Relaxed structures: Fm-3m AgBr(100) on P42/mnm TiO2(100)

5 cells of AgBr(100) on 6 of TiO2(100), with [031] along [001]; the film is strained by +1.1% and −2.2% in the plane and +0.9% along its normal. The learned potential PET-MAD placed the film on the substrate, for up to three pairs of terminations. DFT then relaxed up to 6 Å on each side of the interface, with the rest of the substrate held and the rest of the film rigid, and the same atoms of each slab alone.

The interface (40 Ag, 40 Br, 96 O and 48 Ti atoms), relaxed in r2SCAN+rVV10:
224
Lattice="8.8722 0 0 0 9.175 0 0 0 56" pbc="T T F"
O 2.956 1.715 7.534
O 5.913 1.715 7.534
O 8.87 1.715 7.534
O 2.956 6.302 7.534
O 5.913 6.302 7.534
O 8.87 6.302 7.534
Ti 1.475 2.211 8.509
Ti 4.433 2.211 8.509
Ti 7.39 2.211 8.509
Ti 1.475 6.798 8.509
Ti 4.433 6.798 8.509
Ti 7.39 6.798 8.509
O 0.003 3.413 9.291
O 2.96 3.413 9.291
O 5.918 3.413 9.291
O 0.003 8 9.291
O 2.96 8 9.291
O 5.918 8 9.291
O 1.48 1.005 9.878
O 4.437 1.005 9.878
O 7.394 1.005 9.878
O 1.48 5.592 9.878
O 4.437 5.592 9.878
O 7.394 5.592 9.878
Ti 2.948 4.555 10.751
Ti 5.905 4.555 10.751
Ti 8.863 4.555 10.751
Ti 2.948 9.142 10.751
Ti 5.905 9.142 10.751
Ti 8.863 9.142 10.751
O 1.478 3.74 11.646
O 4.436 3.74 11.646
O 7.393 3.74 11.646
O 1.478 8.327 11.646
O 4.436 8.327 11.646
O 7.393 8.327 11.646
O 0.001 1.45 12.16
O 2.958 1.45 12.16
O 5.915 1.45 12.16
O 0.001 6.037 12.16
O 2.958 6.037 12.16
O 5.915 6.037 12.16
Ti 1.479 2.294 13.065
Ti 4.436 2.294 13.065
Ti 7.394 2.294 13.065
Ti 1.479 6.881 13.065
Ti 4.436 6.881 13.065
Ti 7.394 6.881 13.065
O 0 3.192 13.963
O 2.957 3.192 13.963
O 5.915 3.192 13.963
O 0 7.779 13.963
O 2.957 7.779 13.963
O 5.915 7.779 13.963
O 1.479 0.898 14.46
O 4.436 0.898 14.46
O 7.394 0.898 14.46
O 1.479 5.485 14.46
O 4.436 5.485 14.46
O 7.394 5.485 14.46
Ti 0 0 15.358
Ti 2.957 0 15.358
Ti 5.915 0 15.358
Ti 0 4.588 15.358
Ti 2.957 4.588 15.358
Ti 5.915 4.588 15.358
O 1.479 3.689 16.256
O 4.436 3.689 16.256
O 7.394 3.689 16.256
O 1.479 8.277 16.256
O 4.436 8.277 16.256
O 7.394 8.277 16.256
O 0 1.396 16.754
O 2.957 1.396 16.754
O 5.915 1.396 16.754
O 0 5.983 16.754
O 2.957 5.983 16.754
O 5.915 5.983 16.754
Ti 1.479 2.294 17.652
Ti 4.436 2.294 17.652
Ti 7.394 2.294 17.652
Ti 1.479 6.881 17.652
Ti 4.436 6.881 17.652
Ti 7.394 6.881 17.652
O 0 3.192 18.55
O 2.957 3.192 18.55
O 5.915 3.192 18.55
O 0 7.779 18.55
O 2.957 7.779 18.55
O 5.915 7.779 18.55
O 1.479 0.898 19.048
O 4.436 0.898 19.048
O 7.394 0.898 19.048
O 1.479 5.485 19.048
O 4.436 5.485 19.048
O 7.394 5.485 19.048
Ti 0 0 19.946
Ti 2.957 0 19.946
Ti 5.915 0 19.946
Ti 0 4.588 19.946
Ti 2.957 4.588 19.946
Ti 5.915 4.588 19.946
O 1.474 3.731 20.846
O 4.436 3.73 20.829
O 7.397 3.728 20.849
O 1.48 8.315 20.844
O 7.392 8.31 20.848
O 4.436 8.322 20.853
O 2.937 1.442 21.35
O 5.936 1.436 21.358
O 8.869 1.432 21.384
O 2.961 6.024 21.373
O 5.919 6.015 21.384
O 8.864 6.014 21.38
Ti 4.433 2.252 22.23
Ti 1.476 2.284 22.267
Ti 7.399 2.286 22.259
Ti 1.481 6.847 22.265
Ti 7.394 6.844 22.277
Ti 4.437 6.866 22.269
O 0.01 3.312 23.14
O 2.957 3.309 23.098
O 5.904 3.308 23.089
O 0.003 7.899 23.098
O 5.902 7.893 23.132
O 2.964 7.888 23.154
O 4.424 1.09 23.644
O 1.496 1.111 23.734
O 7.381 1.129 23.749
O 1.466 5.695 23.714
O 4.441 5.704 23.725
O 7.4 5.692 23.764
Ti 2.964 4.52 24.47
Ti 5.913 4.48 24.487
Ti 2.94 9.121 24.512
Ti 5.93 9.124 24.491
Ti 8.866 9.088 24.481
Ti 8.865 4.504 24.558
O 7.375 3.847 25.426
O 4.426 3.947 25.416
O 7.397 8.486 25.389
O 1.509 3.999 25.483
O 1.459 8.539 25.468
O 4.442 8.785 25.554
Br 1.614 1.683 27.832
Br 8.616 5.621 27.751
Br 3.424 6.878 27.878
Ag 4.265 0.639 28.014
Ag 7.854 2.755 27.98
Ag 2.455 4.309 28.026
Ag 0.8 8.172 27.977
Ag 6.046 6.332 28.159
Br 5.196 3.4 28.285
Br 6.948 9.17 28.276
Ag 1.611 1.664 30.832
Ag 8.716 5.396 30.801
Ag 3.395 7.124 30.812
Br 4.18 0.682 30.913
Br 7.929 2.678 30.922
Br 2.459 4.43 30.901
Br 0.76 8.076 30.872
Ag 5.166 3.456 31.002
Br 6.07 6.273 30.978
Ag 6.947 9.096 31.005
Ag 4.278 0.758 33.789
Br 1.616 1.675 33.789
Ag 7.827 2.593 33.789
Br 5.165 3.51 33.789
Ag 2.503 4.428 33.789
Br 8.714 5.345 33.789
Ag 6.052 6.263 33.789
Br 3.391 7.18 33.789
Ag 0.729 8.098 33.789
Br 6.94 9.015 33.789
Br 4.278 0.758 36.683
Ag 1.616 1.675 36.683
Br 7.827 2.593 36.683
Ag 5.165 3.51 36.683
Br 2.503 4.428 36.683
Ag 8.714 5.345 36.683
Br 6.052 6.263 36.683
Ag 3.391 7.18 36.683
Br 0.729 8.098 36.683
Ag 6.94 9.015 36.683
Ag 4.278 0.758 39.577
Br 1.616 1.675 39.577
Ag 7.827 2.593 39.577
Br 5.165 3.51 39.577
Ag 2.503 4.428 39.577
Br 8.714 5.345 39.577
Ag 6.052 6.263 39.577
Br 3.391 7.18 39.577
Ag 0.729 8.098 39.577
Br 6.94 9.015 39.577
Br 4.278 0.758 42.471
Ag 1.616 1.675 42.471
Br 7.827 2.593 42.471
Ag 5.165 3.51 42.471
Br 2.503 4.428 42.471
Ag 8.714 5.345 42.471
Br 6.052 6.263 42.471
Ag 3.391 7.18 42.471
Br 0.729 8.098 42.471
Ag 6.94 9.015 42.471
Br 1.625 1.681 45.302
Br 5.174 3.515 45.302
Br 8.723 5.35 45.302
Br 3.399 7.186 45.302
Br 6.948 9.021 45.302
Ag 4.285 0.764 45.527
Ag 7.833 2.599 45.527
Ag 2.51 4.434 45.527
Ag 6.059 6.269 45.527
Ag 0.736 8.104 45.527
Ag 1.616 1.681 48.082
Ag 5.165 3.516 48.082
Ag 8.714 5.351 48.082
Ag 3.391 7.186 48.082
Ag 6.94 9.021 48.082
Br 4.279 0.764 48.407
Br 7.828 2.599 48.407
Br 2.504 4.434 48.407
Br 6.053 6.269 48.407
Br 0.73 8.104 48.407

The strained slab of Fm-3m AgBr(100) alone (40 Ag and 40 Br atoms), relaxed in r2SCAN+rVV10:
80
Lattice="8.8722 0 0 0 9.175 0 0 0 33.6" pbc="T T F"
Br 5.018 4.089 6.542
Br 6.795 0.417 6.554
Br 1.472 2.241 6.567
Br 8.569 5.913 6.562
Br 3.247 7.751 6.562
Ag 4.141 1.477 6.989
Ag 7.681 3.302 6.988
Ag 2.363 5.136 6.983
Ag 5.914 6.981 6.991
Ag 0.588 8.802 6.982
Ag 1.61 1.614 9.397
Ag 5.16 3.442 9.36
Ag 8.71 5.28 9.394
Ag 3.384 7.117 9.387
Ag 6.932 8.946 9.379
Br 4.272 0.716 9.652
Br 7.816 2.551 9.653
Br 2.5 4.388 9.651
Br 6.044 6.216 9.651
Br 0.719 8.059 9.651
Ag 4.274 0.76 12.481
Br 1.613 1.678 12.481
Ag 7.823 2.595 12.481
Br 5.162 3.513 12.481
Ag 2.5 4.43 12.481
Br 8.71 5.348 12.481
Ag 6.049 6.265 12.481
Br 3.387 7.183 12.481
Ag 0.725 8.1 12.481
Br 6.936 9.018 12.481
Br 4.274 0.76 15.375
Ag 1.613 1.678 15.375
Br 7.823 2.595 15.375
Ag 5.162 3.513 15.375
Br 2.5 4.43 15.375
Ag 8.71 5.348 15.375
Br 6.049 6.265 15.375
Ag 3.387 7.183 15.375
Br 0.725 8.1 15.375
Ag 6.936 9.018 15.375
Ag 4.274 0.76 18.269
Br 1.613 1.678 18.269
Ag 7.823 2.595 18.269
Br 5.162 3.513 18.269
Ag 2.5 4.43 18.269
Br 8.71 5.348 18.269
Ag 6.049 6.265 18.269
Br 3.387 7.183 18.269
Ag 0.725 8.1 18.269
Br 6.936 9.018 18.269
Br 4.274 0.76 21.164
Ag 1.613 1.678 21.164
Br 7.823 2.595 21.164
Ag 5.162 3.513 21.164
Br 2.5 4.43 21.164
Ag 8.71 5.348 21.164
Br 6.049 6.265 21.164
Ag 3.387 7.183 21.164
Br 0.725 8.1 21.164
Ag 6.936 9.018 21.164
Br 1.621 1.683 23.994
Br 5.17 3.518 23.994
Br 8.719 5.353 23.994
Br 3.396 7.188 23.994
Br 6.945 9.023 23.994
Ag 4.281 0.767 24.219
Ag 7.83 2.602 24.219
Ag 2.506 4.437 24.219
Ag 6.055 6.272 24.219
Ag 0.732 8.107 24.219
Ag 1.613 1.684 26.774
Ag 5.162 3.519 26.774
Ag 8.711 5.354 26.774
Ag 3.387 7.189 26.774
Ag 6.936 9.024 26.774
Br 4.275 0.766 27.099
Br 7.824 2.601 27.099
Br 2.501 4.436 27.099
Br 6.05 6.271 27.099
Br 0.726 8.106 27.099
